Relaxed structures: La3Mg on amorphous SiO2

The learned potential PET-MAD made the oxide and the electrode by melting and quenching. DFT then relaxed the atoms toward forces of 0.1 eV/Å.

A periodic stack of oxide and electrode (La27Mg9O68Si34), relaxed in r2SCAN:
138
Lattice="10.5 0 0 0 10.5 0 0 0 25.4277" pbc="T T T"
O 3.323 1.814 0.167
O 1.144 5.918 0.244
Si 1.574 7.489 0.169
O 7.792 3.429 0.357
O 5.787 7.817 0.355
O 8.094 9.207 0.428
Si 4.401 8.673 0.566
Si 2.134 2.706 0.752
O 5.854 1.709 1.147
Si 7.158 8.128 1.174
O 1.111 8.368 1.446
Si 7.267 2.425 1.529
O 8.055 6.797 1.54
O 1.172 1.773 1.647
O 2.755 3.856 1.703
O 8.377 1.295 1.919
O 4.138 8.867 2.157
O 6.673 8.619 2.645
O 9.874 9.657 2.847
O 6.936 3.294 2.874
Si 0.912 9.061 2.906
Si 8.242 6.419 3.094
Si 9.083 0.548 3.195
Si 1.25 1.439 3.228
Si 2.902 3.928 3.305
O 1.788 10.395 3.306
Si 5.207 8.771 3.374
O 9.269 5.192 3.557
O 4.461 3.843 3.661
O 10.243 1.516 3.817
O 2.301 5.348 3.77
O 6.82 6.11 3.844
O 2.159 2.598 3.95
O 1.406 7.905 3.952
Si 5.9 3.321 4.11
O 9.017 7.449 4.155
O 5.386 10.102 4.238
O 7.965 0.336 4.332
O 4.68 7.668 4.401
Si 1.873 6.567 4.739
O 5.821 1.91 4.866
Si 6.503 0.439 5.019
Si 9.537 6.09 4.952
O 6.344 4.174 5.426
Si 6.798 5.723 5.434
O 0.521 6.048 5.546
O 2.956 6.751 5.934
O 8.349 5.727 6.031
Si 4.45 7.676 6.096
O 5.774 6.535 6.374
O 6.687 0.25 6.594
La 1.99 2.339 7.534
La 5.559 2.401 7.579
La 9.021 0.654 7.816
Mg 6.026 9.537 8.122
La 2.555 9.29 8.219
La 2.013 5.907 8.276
La 9.605 4.106 8.521
Mg 9.461 7.969 8.559
La 6.341 6.291 9.033
Mg 3.914 3.884 10.131
La 0.939 2.158 10.525
La 7.545 2.779 10.631
La 4.312 0.333 10.754
Mg 3.88 7.37 10.832
Mg 7.746 9.544 10.837
La 0.87 9.065 10.982
La 8.988 6.221 11.631
Mg 1.818 5.409 11.899
La 5.694 4.784 12.835
La 3.212 1.99 13.335
La 6.554 1.129 13.655
La 5.666 8.208 13.768
La 2.185 8.392 13.797
La 10.085 0.733 13.884
La 9.903 3.987 13.923
La 9.544 8.151 14.039
Mg 3.139 5.204 14.801
La 7.636 6.027 15.656
Mg 4.016 10.376 15.836
Mg 0.656 6.085 16.29
La 7.463 9.981 16.408
La 8.438 2.579 16.469
La 1.895 2.732 16.629
La 5.085 2.965 16.589
La 0.97 9.51 17.183
La 4.238 7.11 17.392
O 2.102 0.026 19.204
O 7.053 0.625 19.432
O 4.042 4.79 19.445
Si 3.405 9.328 19.372
O 2.382 2.61 19.595
O 5.074 7.163 19.57
O 9.289 9.632 19.69
O 5.015 2.49 19.768
O 4.657 10.402 19.803
Si 5.654 1.072 20.208
Si 3.71 3.386 20.173
Si 1.989 1.194 20.314
Si 7.831 10.06 20.385
Si 4.63 5.971 20.482
O 0.445 1.147 20.794
O 3.013 8.904 20.978
O 6.815 8.952 20.965
Si 10.057 10.322 21.01
O 5.778 5.237 21.453
O 3.342 6.195 21.492
O 8.628 0.301 21.635
O 2.989 0.932 21.572
O 6.215 1.295 21.734
O 3.356 3.629 21.737
O 0.266 9.17 21.873
Si 3.31 9.924 22.186
Si 6.176 8.733 22.464
Si 3.103 5.014 22.579
O 4.856 9.692 22.684
O 5.64 7.291 22.86
Si 5.753 5.696 23.036
O 7.695 3.051 23.149
Si 6.73 1.747 23.209
O 1.617 5.099 23.209
O 7.496 8.901 23.391
Si 0.687 9.288 23.441
O 2.215 9.867 23.419
O 4.336 5.136 23.659
O 5.342 1.948 24.029
O 7.015 5.326 23.986
O 9.924 10.071 24.133
O 7.562 0.774 24.221
O 0.778 7.907 24.245
Si 8.071 4.123 24.325
O 9.608 4.689 24.273
Si 8.32 9.868 24.383
Si 0.723 4.802 24.542
O 1.218 3.35 25.038
Si 4.817 1.265 25.4
O 3.164 7.816 25.39
O 4.693 10.146 25.378

A periodic stack of oxide and electrode (La27Mg9O68Si34), relaxed in r2SCAN:
138
Lattice="10.5 0 0 0 10.5 0 0 0 26.4805" pbc="T T T"
O 3.587 0.505 0.059
O 1.524 6.098 0.16
O 2.799 3.766 0.484
O 10.341 8.063 0.822
O 5.348 9.157 0.829
Si 6.709 8.339 1.037
O 7.988 9.335 1.047
Si 4.186 10.163 1.28
Si 0.639 6.747 1.365
Si 9.476 9.172 1.654
O 10.14 0.134 1.751
O 10.099 5.579 1.863
O 2.977 9.271 1.854
Si 2.52 3.16 1.982
O 1.706 1.736 2.053
O 4.869 0.67 2.32
O 9.911 2.836 2.369
O 6.586 7.471 2.407
Si 0.19 1.401 2.595
O 1.543 7.25 2.631
O 3.857 2.977 2.848
O 1.613 4.247 2.752
Si 10.497 4.302 2.799
Si 2.783 8.202 3.055
O 9.28 8.514 3.104
O 4.096 7.25 3.214
Si 4.623 1.71 3.512
Si 5.581 7.691 3.676
O 6.023 2.334 4.01
O 0.089 0.982 4.164
O 5.608 9.23 4.249
O 7.467 4.647 4.329
O 10.117 4.601 4.321
O 2.611 9.08 4.393
O 3.835 0.992 4.723
Si 9.205 8.351 4.677
Si 6.995 3.183 4.931
Si 8.83 5.227 5.049
O 9.07 6.809 5.071
O 6.1 7.078 5.109
O 8.367 2.447 5.395
O 7.95 9.087 5.381
O 10.475 9.075 5.351
Si 3.097 10.23 5.453
Si 0.178 0.206 5.601
Si 6.332 8.84 5.76
O 1.718 0.346 6.09
O 6.52 3.447 6.502
O 8.822 4.744 6.605
Mg 5.493 6.205 6.837
O 3.755 9.608 6.765
O 9.793 0.52 6.892
Mg 2.814 4.726 6.865
Si 8.271 3.101 6.983
La 8.693 9.052 7.991
Mg 5.559 3.088 8.273
La 1.907 9.253 8.458
La 10.306 5.122 8.623
La 5.347 9.45 8.62
La 9.742 1.76 9.06
Mg 2.53 2.741 9.301
La 3.665 5.962 9.597
Mg 7.082 6.218 9.57
La 7.29 0.712 11.217
La 9.633 7.837 11.244
La 3.7 0.597 11.501
La 5.48 4.014 11.494
Mg 9.017 3.914 11.638
La 0.445 0.923 11.699
Mg 2.463 8.013 11.919
La 1.791 4.571 12.391
La 5.904 7.786 12.39
La 7.562 1.599 14.277
La 8.325 9.157 14.279
La 7.865 5.377 14.352
La 1.367 9.765 14.447
La 4.005 2.597 14.542
Mg 0.062 2.799 14.618
La 3.908 6.189 14.562
La 4.457 9.779 14.666
La 0.349 6.371 15.232
La 6.707 7.616 16.533
Mg 5.368 4.4 16.937
La 9.685 0.055 17.133
La 1.963 3.578 17.236
La 8.747 3.681 17.41
La 3.066 7.732 17.367
La 5.674 0.697 17.508
O 0.242 1.944 18.287
O 2.437 2.055 19.705
Si 0.783 1.789 19.793
O 8.707 4.472 19.948
Si 10.48 4.441 19.995
O 4.932 0.955 20.054
O 0.431 0.259 20.232
O 6.152 5.739 20.217
Si 3.827 2.17 20.514
O 4.488 3.629 20.547
O 0.109 8.089 20.605
O 0.195 2.94 20.751
Si 7.636 5.3 20.852
Si 5.362 4.768 21.318
O 0.315 5.503 21.251
Si 0.254 9.564 21.3
O 8.454 6.599 21.366
Si 4.855 0.327 21.613
Si 10.056 6.874 21.577
O 4.164 9.376 21.76
O 3.75 1.504 22.014
O 6.832 4.33 21.957
O 1.567 9.563 22.243
O 9.378 9.706 22.174
O 4.36 5.416 22.393
O 6.221 0.441 22.456
Si 2.967 9.066 22.852
O 10.231 7.459 23.108
O 2.945 7.488 23.188
O 10.377 1.77 23.549
Si 9.256 8.721 23.494
Si 3.977 6.33 23.68
O 7.838 8.006 23.753
Si 6.349 0.547 24.093
O 5.34 7.073 24.137
O 3.297 9.919 24.174
O 7.813 1.153 24.474
Si 9.424 0.913 24.625
O 5.05 1.398 24.586
O 2.333 1.802 24.695
Si 6.529 8.003 24.696
O 6.133 9.576 24.728
O 9.641 9.78 24.675
Si 0.823 2.366 24.793
O 3.288 5.409 24.832
Si 3.566 0.805 24.973
O 1.02 3.961 25.058
O 10.263 1.637 25.866
Si 2.168 4.82 25.871
O 6.868 7.441 26.176

A periodic stack of oxide and electrode (La27Mg9O68Si34), relaxed in r2SCAN:
138
Lattice="10.5 0 0 0 10.5 0 0 0 26.6752" pbc="T T T"
Si 2.75 5.73 0.039
O 0.657 2.342 0.095
Si 1.347 9.815 0.277
O 1.207 5.838 0.575
Si 0.089 7.028 0.643
O 0.898 8.4 0.855
Si 3.955 3.303 1.137
O 3.685 4.915 1.096
O 5.863 8.849 1.103
O 1.56 0.325 1.514
Si 1.264 1.914 1.554
O 9.507 6.959 1.84
O 2.651 2.668 1.866
O 5.311 2.857 1.896
O 6.728 0.578 2.289
Si 6.369 9.498 2.498
O 0.144 2.2 2.673
Si 6.153 1.959 2.969
O 7.702 8.665 2.97
Si 8.837 7.524 3.209
O 5.106 9.443 3.545
O 7.313 2.788 3.72
O 8.19 6.226 3.947
O 10.065 4.33 4.074
O 5.158 1.476 4.152
Si 10.477 2.77 4.168
O 10.042 8.059 4.193
Si 4.538 0.05 4.609
O 2.959 0.453 4.74
O 1.376 2.586 4.933
Si 9.007 5.221 4.919
O 9.363 1.986 5.081
O 3.998 5.176 5.064
O 1.743 6.81 5.203
Si 7.745 2.556 5.363
Si 0.264 7.433 5.53
Si 2.379 1.622 5.745
O 8.059 4.222 5.77
Si 3.192 6.426 5.818
O 9.837 6.142 5.988
O 4.024 7.765 6.053
O 5.015 10.154 6.108
O 3.542 2.692 6.246
Si 4.062 4.238 6.433
O 0.303 8.469 6.753
O 1.681 0.894 6.998
Si 5.189 8.59 7.048
La 9.879 0.191 7.099
O 3.07 5.414 7.197
O 5.402 4.097 7.294
La 5.769 1.551 7.673
La 7.573 4.846 8.308
La 2.9 10.146 8.857
La 0.503 7.341 9.018
La 6.993 8.391 9.264
La 4.214 5.867 9.514
La 8.108 1.488 10.324
La 0.803 2.962 10.252
Mg 4.28 2.566 10.658
La 10.342 9.816 11.028
Mg 5.409 10.448 11.51
Mg 6.569 4.25 11.668
Mg 2.99 8.189 11.784
La 9.424 5.949 11.966
La 2.302 4.802 12.222
Mg 2.605 0.786 12.302
La 6.758 7.539 12.271
La 9.335 2.643 13.963
La 8.126 9.69 14.091
La 5.391 2.46 14.346
La 4.509 6.008 14.311
La 0.773 9.003 14.391
La 4.505 9.643 14.747
La 2.42 2.492 15.055
Mg 0.941 5.652 15.246
La 8.102 5.791 15.399
Mg 0.274 0.624 16.842
La 7.342 0.787 16.854
La 6.28 8.022 17.003
La 2.498 8.054 17.048
La 6.554 4.137 17.349
Mg 3.063 4.652 17.302
Mg 10.262 3.67 17.393
La 9.819 7.856 17.513
La 3.975 1.243 18.28
O 5.983 2.411 19.114
Si 9.431 1.308 19.312
O 10.027 2.94 19.65
O 0.014 0.307 20.171
O 0.183 7.986 20.259
O 8.093 1.34 20.352
O 0.646 5.254 20.421
Si 6.541 1.746 20.475
O 5.54 0.414 20.637
Si 10.415 3.851 20.92
Si 0.012 9.469 21.052
Si 0.738 6.701 21.16
O 2.252 7.12 21.594
O 9.043 9.335 21.689
O 3.914 9.199 21.846
O 6.326 2.586 21.874
O 0.896 3.003 21.915
O 9.168 4.356 21.88
Si 5.199 10.149 22.048
O 1.26 9.468 22.114
Si 2.555 8.51 22.403
O 10.33 6.596 22.51
O 6.503 9.281 22.479
Si 8.057 9.461 22.935
O 4.864 0.832 23.119
Si 9.596 5.29 23.161
Si 5.626 2.278 23.31
Si 0.865 3.011 23.54
O 8.213 0.398 23.647
O 4.681 3.514 23.756
O 0.194 4.428 23.999
O 2.739 8.183 23.973
O 8.511 8.359 23.997
O 2.322 2.746 24.138
O 8.395 5.776 24.131
O 0.005 1.817 24.181
O 6.582 2.101 24.605
Si 3.511 3.524 24.878
Si 7.598 0.94 25.049
Si 8.447 7.144 25.03
O 4.996 8.719 25.229
O 2.928 4.977 25.281
Si 3.427 8.442 25.414
Si 10.284 1.438 25.733
O 9.79 7.048 25.915
O 7.006 10.178 25.853
O 8.707 1.613 26.007
O 7.171 7.453 25.978
O 0.187 10.388 25.975
O 2.721 9.713 26.111
Si 6.271 8.793 26.218
O 4 2.803 26.254
O 3.291 7.214 26.445

A periodic stack of oxide and electrode (La27Mg9O68Si34), relaxed in r2SCAN:
138
Lattice="10.5 0 0 0 10.5 0 0 0 26.2055" pbc="T T T"
Si 7.689 4.631 0.091
O 6.387 5.577 0.143
O 0.334 3.355 0.49
Si 4.893 5.982 0.591
O 9.003 5.328 0.738
O 8.661 9.827 0.674
O 2.848 2.82 0.959
O 7.436 3.296 0.987
O 1.045 5.818 1.159
Si 10.38 4.689 1.266
O 4.899 7.413 1.37
Si 3.834 8.635 1.365
O 4.341 4.867 1.619
O 2.387 8.024 1.755
O 10.279 8.059 1.82
O 5.211 2.378 1.993
Si 3.917 3.362 2.024
Si 1.089 7.163 2.037
Si 9.516 9.477 1.981
Si 6.723 2.821 2.35
O 0.068 0.124 2.44
O 4.132 9.717 2.514
O 10.241 4.428 2.873
O 7.609 1.653 3.078
O 8.466 9.352 3.205
O 3.303 3.416 3.515
O 6.576 4.018 3.462
O 7.621 6.798 3.485
O 1.117 6.622 3.635
Si 0.458 0.416 4
O 1.463 1.668 4.045
Si 7.489 8.364 3.967
O 6.05 8.97 4.075
Si 4.584 9.665 4.068
Si 0.327 5.229 4.15
O 4.713 0.711 4.561
Si 8.168 1.556 4.614
Si 2.277 2.922 4.667
O 9.594 0.866 4.808
O 0.85 9.591 4.795
O 1.314 4.255 4.958
Si 8.124 6.346 4.991
Si 6.83 3.866 5.063
O 9.595 5.712 5.08
O 3.71 8.795 5.081
O 8.245 3.07 5.199
Mg 1.936 8.027 5.168
O 8.1 7.942 5.494
O 7.119 0.744 5.557
O 7.042 5.353 5.677
Si 5.568 1.283 5.818
O 5.694 2.932 5.752
O 2.898 2.646 6.106
La 9.88 9.48 6.94
O 5.032 0.685 7.206
La 2.697 4.626 7.626
Si 1.492 7.305 7.616
La 4.418 8.574 7.605
La 2.696 1.298 8.166
La 9.391 6.163 8.721
Mg 10.03 2.462 8.878
La 6.381 1.384 9.28
Mg 5.848 4.892 9.368
La 1.865 9.19 9.941
La 8.606 10.204 10.217
La 1.021 4.854 10.789
Mg 3.847 6.572 10.833
La 7.035 7.769 10.761
La 3.664 2.968 11.281
La 8.319 3.714 11.643
Mg 0.564 1.435 11.911
La 4.468 9.889 11.9
La 10.406 7.826 12.17
La 5.822 4.747 13.189
La 7.825 0.534 13.393
La 2.418 6.982 14.085
La 1.988 3.712 14.351
Mg 9.229 5.475 14.438
La 5.998 8.116 14.531
La 1.755 10.346 14.564
La 4.711 1.161 14.826
Mg 9.403 8.478 15.234
La 9.551 2.226 15.553
La 5.136 4.891 16.431
Mg 0.88 5.899 16.877
La 7.035 10.019 16.973
Mg 8.1 6.61 17.24
La 3.754 8.394 17.238
La 2.62 1.985 17.786
La 0.443 9.397 17.987
O 6.823 5.421 18.165
Si 3.648 4.768 18.918
O 2.411 3.739 19.598
Si 6.572 4.91 19.674
O 7.638 3.689 19.948
O 5.036 4.412 19.877
O 1.121 1.611 20.36
O 10.301 3.892 20.395
O 0.369 9.698 20.466
Si 1.273 3.215 20.635
O 6.861 6.134 20.741
O 9.135 1.578 20.778
Si 8.882 3.176 20.829
O 8.954 7.737 20.896
Si 10.445 0.713 21.342
Si 10.031 8.748 21.558
Si 7.724 7.045 21.733
O 1.764 3.55 22.13
O 9.46 10.069 22.272
O 8.556 3.575 22.363
O 6.911 8.299 22.391
O 0.418 7.861 22.598
O 0.679 1.249 22.754
O 8.309 6.158 22.953
O 2.534 5.714 23.175
Si 1.531 4.468 23.41
Si 8.865 4.717 23.439
O 10.469 4.835 23.65
O 5.124 10.024 23.641
Si 6.521 9.12 23.719
O 3.499 8.005 23.786
Si 0.772 0.668 24.247
Si 0.592 8.265 24.167
O 1.382 9.673 24.236
Si 2.866 6.67 24.415
O 7.608 10.049 24.414
Si 4.447 8.945 24.672
O 2.091 3.916 24.825
O 8.079 4.276 24.781
O 5.876 8.127 24.873
O 9.658 8.474 24.889
O 9.84 0.665 24.997
O 1.419 7.154 25.002
O 1.716 1.47 25.273
Si 8.932 9.878 25.281
O 3.848 6.088 25.558
Si 1.743 2.886 26.008
O 3.811 9.339 26.109

A periodic stack of oxide and electrode (La27Mg9O68Si34), relaxed in r2SCAN:
138
Lattice="10.5 0 0 0 10.5 0 0 0 26.5156" pbc="T T T"
Si 1.255 5.926 0.249
O 1.944 1.707 0.426
Si 0.96 3.005 0.642
O 8.026 9.457 0.706
O 5.34 7.84 0.839
O 1.393 4.505 1.034
O 1.478 9.696 1.107
O 0.973 7.099 1.346
Si 6.101 4.958 1.431
O 7.402 6.001 1.618
O 10.432 2.562 1.819
O 4.677 5.618 1.849
Si 1.684 8.379 2.038
Si 4.651 7.227 2.16
Si 8.118 9.773 2.278
O 3.2 7.915 2.353
O 9.61 10.374 2.587
O 6.867 0.241 2.683
O 6.675 4.01 2.663
Si 7.851 5.134 2.949
O 9.344 4.596 3.004
Si 10.049 3.166 3.269
O 8.001 8.454 3.25
O 5.526 7.462 3.5
O 0.986 8.827 3.476
Si 0.29 10.308 3.718
O 1.378 0.985 3.91
O 9.057 2.117 4.011
Si 6.273 0.471 4.19
O 0.812 3.475 4.208
O 7.678 6.08 4.244
Si 6.972 7.579 4.206
O 5.608 1.911 4.469
O 3.22 2.827 4.725
O 5.257 9.802 4.655
Si 1.702 2.302 4.923
O 7.54 0.322 5.177
O 9.993 10.323 5.167
Si 8.888 1.149 5.318
Si 4.459 2.206 5.588
La 9.661 7.698 5.74
O 7.298 7.998 5.725
O 3.858 0.791 6.194
Si 4.61 9.758 6.228
O 1.404 2.145 6.488
O 9.08 1.892 6.678
O 4.845 3.154 6.827
O 5.802 10.247 7.343
La 10.478 0.891 8.123
La 2.735 3.724 8.057
La 6.854 8.422 8.161
Mg 6.237 3.483 8.305
Mg 9.664 5.045 8.354
La 3.008 7.501 8.548
La 4 0.44 8.952
Mg 10.168 7.921 8.973
Si 7.14 0.915 9.25
La 4.552 5.446 10.941
La 8.712 2.885 11.058
La 1.126 5.602 11.241
La 8.02 6.215 11.16
La 1.73 2.254 11.349
Mg 5.221 8.711 11.326
La 8.5 10.068 11.326
La 5.668 2.407 11.449
La 1.694 8.844 11.586
La 3.67 0.295 13.618
Mg 0.107 0.697 13.943
Mg 10.466 3.859 14.092
La 3.422 6.882 14.102
La 10.19 7.481 14.149
La 3.682 3.686 14.274
La 7.147 5.36 14.363
La 6.943 8.622 14.418
La 7.322 1.938 14.476
Mg 1.798 9.323 15.946
La 5.202 0.42 16.443
Mg 8.967 10.39 16.548
La 1.682 2.084 16.926
Mg 8.914 3.482 16.932
La 1.096 5.868 17.121
La 5.439 4.245 17.424
La 4.367 7.512 17.428
La 7.983 6.833 18.002
O 7.496 4.668 18.94
O 2.598 6.712 18.916
Si 0.354 3.808 19.035
O 1.363 2.362 19.428
O 9.631 3.606 20.216
Si 8.293 4.511 20.34
Si 2.402 6.639 20.503
O 8.756 6.073 20.729
O 2.626 0.375 20.838
Si 1.595 1.667 20.877
O 2.963 8.118 21.041
O 9.7 8.507 20.954
O 3.226 5.331 21.093
O 0.888 6.495 21.099
O 0.149 0.896 21.165
O 7.296 3.917 21.473
Si 9.9 6.96 21.51
Si 10.164 9.917 21.703
Si 2.557 9.514 21.752
O 2.217 2.877 21.861
O 4.786 3.399 22.163
Si 3.301 4.109 22.175
O 1.045 9.393 22.393
O 8.786 10.226 22.481
Si 6.36 3.187 22.565
O 6.866 1.623 22.737
O 9.69 6.727 23.117
O 3.479 9.783 23.059
Si 8.125 0.848 23.422
O 3.08 4.92 23.614
O 9.303 1.907 23.823
O 6.567 3.853 24.009
O 2.489 7.608 24.079
Si 2.92 9.16 24.445
Si 3.253 6.233 24.566
Si 9.41 6.627 24.723
O 7.801 0.08 24.823
O 4.805 6.643 24.862
O 8.211 5.565 25.051
O 1.794 10.13 25.097
O 9.162 8.166 25.213
O 6.651 8.355 25.197
Si 9.573 2.149 25.4
Si 7.354 4.214 25.355
O 4.115 9.106 25.523
O 0.161 6.061 25.588
Si 7.959 9.173 25.634
O 0.27 3.191 25.691
Si 5.222 7.951 25.749
O 8.235 2.946 25.916
O 10.16 0.759 26.116
O 2.703 6.019 26.071
Si 1.223 0.306 26.453
O 6.162 4.41 26.451

A periodic stack of oxide and electrode (La27Mg9O68Si34), relaxed in r2SCAN:
138
Lattice="10.5 0 0 0 10.5 0 0 0 24.7707" pbc="T T T"
Si 6.78 5.098 0.447
O 9.154 2.89 0.466
Si 4.013 6.177 0.569
O 5.592 9.907 0.711
O 3.181 4.782 0.774
O 8.153 10.15 0.821
Si 4.267 0.354 0.918
O 5.532 5.917 0.988
Si 0.513 7.378 0.988
O 9.391 7.45 1.048
O 0.873 5.8 1.081
O 3.031 9.867 1.218
O 1.091 3.107 1.308
O 7.968 5.179 1.537
Si 1.786 4.569 1.584
O 3.483 7.263 1.611
Si 10.097 2.587 1.743
O 4.361 1.443 2.119
Si 8.606 6.534 2.128
O 9.96 1.004 2.173
O 1.226 8.261 2.163
Si 2.825 8.605 2.201
Si 8.486 0.252 2.294
O 7.507 1.501 2.61
O 7.385 7.352 2.774
O 9.585 3.532 2.952
O 1.979 4.605 3.196
O 9.753 6.275 3.233
O 5.805 3.332 3.406
O 8.244 9.681 3.51
Si 4.628 2.146 3.564
O 3.565 9.004 3.579
Si 6.933 2.226 3.936
Si 7.511 8.303 4.073
O 3.236 2.571 4.273
O 5.695 1.267 4.51
Si 2.066 3.683 4.531
Si 9.572 3.514 4.567
O 5.999 8.397 4.655
Si 9.793 6.468 4.837
O 8.191 2.65 4.906
O 0.604 2.993 4.907
Si 4.34 8.361 4.883
O 3.601 6.886 5.012
O 8.596 7.582 5.121
O 9.375 4.942 5.34
O 0.801 6.77 5.336
O 2.431 4.67 5.767
Si 2.341 6.359 6.005
O 4.039 9.194 6.21
La 3 8.694 8.08
Mg 1.009 1.211 8.618
La 0.502 4.688 8.553
La 3.64 4.718 8.645
La 7.106 9.208 8.971
La 7.511 2.352 9.104
La 7.534 5.536 9.057
Mg 4.322 1.228 9.496
Mg 10.31 7.878 9.539
La 9.443 0.384 10.998
La 5.16 7.278 11.01
La 1.851 5.944 11.493
La 2.406 9.537 11.548
La 1.853 2.551 11.578
La 5.799 3.747 11.631
Mg 9.214 4.263 11.607
Mg 6.067 0.082 11.894
La 8.463 7.738 12.301
La 8.1 2.005 14.004
La 0.666 0.512 14.186
Mg 4.103 0.745 14.217
Mg 3.889 7.748 14.208
Mg 0.202 4.229 14.338
La 3.725 4.244 14.265
La 6.883 5.445 14.446
La 0.64 7.505 14.5
Mg 6.446 9.1 14.85
La 2.157 2.506 16.704
La 5.807 2.461 16.714
La 9.101 2.725 16.821
La 8.761 6.359 16.897
La 2.296 9.427 16.854
La 8.944 9.919 16.88
La 5.123 6.265 17.131
La 1.691 6.114 17.301
O 7.285 0.944 18.463
La 5.626 9.522 18.54
O 9.531 1.88 19.3
Si 8.258 8.056 19.263
O 1.987 1.985 19.437
O 6.714 7.063 19.442
Si 7.962 1.54 19.797
O 4.683 2.572 19.793
O 1.646 5.808 20.004
Si 0.44 2.048 20.093
O 7.252 2.978 20.09
Si 3.265 2.202 20.505
O 5.579 4.978 20.472
Si 5.811 3.393 20.682
O 5.891 9.79 20.743
O 0.325 3.534 20.772
Si 6.51 6.272 20.857
O 8.257 8.586 20.88
O 0.497 0.808 21.101
Si 1.556 4.524 21.107
O 8.017 0.672 21.157
O 2.846 3.572 21.278
Si 1.828 6.858 21.314
O 3.338 7.366 21.322
O 7.92 5.685 21.426
O 3.507 0.996 21.534
Si 7.285 9.721 21.53
O 0.844 8.079 21.633
O 5.785 7.197 21.98
O 5.606 2.978 22.237
O 1.544 5.587 22.34
Si 4.35 7.686 22.553
Si 0.415 0.581 22.695
O 8.059 2.916 22.868
Si 8.603 5.837 22.897
O 4.145 9.258 22.906
Si 3.404 0.2 22.956
O 9.287 7.263 23.005
Si 10.482 8.301 23.014
O 9.941 9.837 23.034
O 1.828 0.055 23.229
O 7.151 9.463 23.159
O 0.048 2.041 23.281
O 9.712 4.697 23.301
Si 6.591 2.696 23.495
Si 9.43 3.141 23.67
O 3.954 6.779 23.833
O 7.355 5.815 23.901
O 6.593 1.233 24.071
O 3.958 1.039 24.233
O 0.921 7.985 24.304
Si 6.902 10.245 24.559
O 6.282 3.636 24.766

A periodic stack of oxide and electrode (La27Mg9O68Si34), relaxed in r2SCAN:
138
Lattice="10.5 0 0 0 10.5 0 0 0 26.8971" pbc="T T T"
O 4.49 2.691 0.052
Si 7.334 9.007 0.11
O 6.767 7.51 0.368
O 2.039 7.37 0.506
O 5.466 5.172 0.6
Si 3.352 8.258 0.846
Si 5.245 3.647 1.1
O 6.715 3.028 1.322
O 9.349 3.761 1.276
Si 5.865 6.57 1.327
Si 0.237 4.586 1.376
O 7.819 9.685 1.483
O 1.571 3.697 1.597
O 4.473 7.36 1.595
O 3.059 9.528 1.782
Si 8.127 3.09 2.11
O 8.583 1.583 2.382
O 4.21 3.631 2.352
O 2.571 1.502 2.464
Si 2.685 3.101 2.603
O 0.089 5.645 2.589
Si 8.377 0.032 2.739
O 6.733 6.242 2.653
Si 2.908 0.028 3.033
O 9.82 9.912 3.069
O 7.84 3.939 3.459
Si 7.359 5.425 3.921
O 4.221 0.18 3.958
O 1.75 9.951 3.986
O 7.44 10.466 4.047
O 2.336 3.623 4.086
Si 10.323 6.231 4.066
O 0.308 7.754 4.127
Si 0.289 9.341 4.21
O 8.742 6.141 4.439
O 6.208 5.305 5.038
O 0.414 1.836 5.137
O 0.819 5.498 5.12
Si 2.2 4.68 5.287
Si 4.327 0.58 5.536
O 3.556 5.499 5.497
O 5.114 7.722 5.47
Si 7.169 0.304 5.616
O 5.822 1.233 5.714
O 10.284 9.785 5.701
O 3.086 1.553 5.924
Si 5.049 6.145 5.857
Si 10.073 0.832 6.161
O 8.485 1.09 6.248
Si 1.615 2.08 6.254
O 6.876 9.44 6.417
O 4.196 9.837 6.53
O 1.855 3.676 6.587
Si 5.392 8.712 6.842
O 0.673 1.244 7.385
O 5.32 6.201 7.423
Mg 1.999 4.338 8.572
La 6.933 7.055 9.008
La 0.078 7.402 9.062
La 3.632 7.305 9.231
La 1.519 1.299 10.226
La 5.332 0.014 10.638
La 8.41 3.667 10.848
Mg 4.739 4.004 10.763
Mg 8.892 10.319 11.232
La 1.554 5.163 11.53
La 9.115 7.078 11.761
La 1.874 8.945 11.981
La 5.47 7.133 12.412
La 6.636 2.03 13.072
La 3.123 2.115 13.26
La 10.377 2.171 13.287
La 3.254 5.522 14.625
La 7.821 8.97 14.555
La 4.24 9.731 14.661
La 10.228 5.48 14.759
La 6.903 5.28 14.974
La 0.585 9.451 15.185
La 8.476 2.126 15.907
Mg 4.955 2.643 16.047
La 1.292 3.407 16.929
Mg 1.931 6.895 17.268
La 5.324 7.471 17.36
La 6.51 10.372 17.715
Mg 9.127 7.805 17.869
Mg 8.626 4.882 17.996
Si 1.062 9.235 18.119
La 3.404 0.548 18.296
Mg 4.07 4.532 18.3
Mg 6.472 2.84 18.783
La 9.526 0.595 19.049
O 9.275 6.299 19.222
La 2.34 8.231 20.648
O 3.009 0.152 20.741
O 0.118 4.607 20.705
Si 9.892 6.106 20.685
La 6.435 10.371 20.784
O 0.959 2.065 20.889
O 0.497 7.155 21.172
O 8.92 10.297 21.343
Si 1.983 0.985 21.629
Si 0.19 3.324 21.629
O 8.652 6.023 21.769
O 9.207 2.819 21.989
O 0.968 10.364 22.324
O 6.45 7.304 22.638
Si 9.854 10.128 22.635
O 2.845 1.93 22.653
O 6.923 1.986 22.734
O 3.624 7.273 22.84
Si 7.613 6.166 22.955
O 0.901 3.589 23.081
O 6.751 4.794 23.15
Si 8.531 2.061 23.239
O 3.287 4.622 23.163
Si 2.429 3.267 23.477
Si 5.137 7.584 23.526
O 9.67 8.76 23.463
O 9.38 0.796 23.704
Si 6.648 3.311 23.757
Si 3.393 6.017 23.96
O 5.231 9.082 24.113
O 8.361 6.665 24.323
O 8.101 3.032 24.497
O 5.281 3.063 24.524
O 4.853 6.389 24.635
Si 9.252 7.949 24.793
O 2.72 2.898 25.029
O 2.199 6.153 25.011
O 4.197 0.72 25.223
Si 4.177 2.312 25.44
Si 4.853 9.79 25.538
O 0.097 7.546 25.574
O 8.436 8.885 25.837
Si 1.217 6.612 26.226
O 3.829 8.808 26.293
O 6.169 9.986 26.435
O 0.471 5.344 26.871
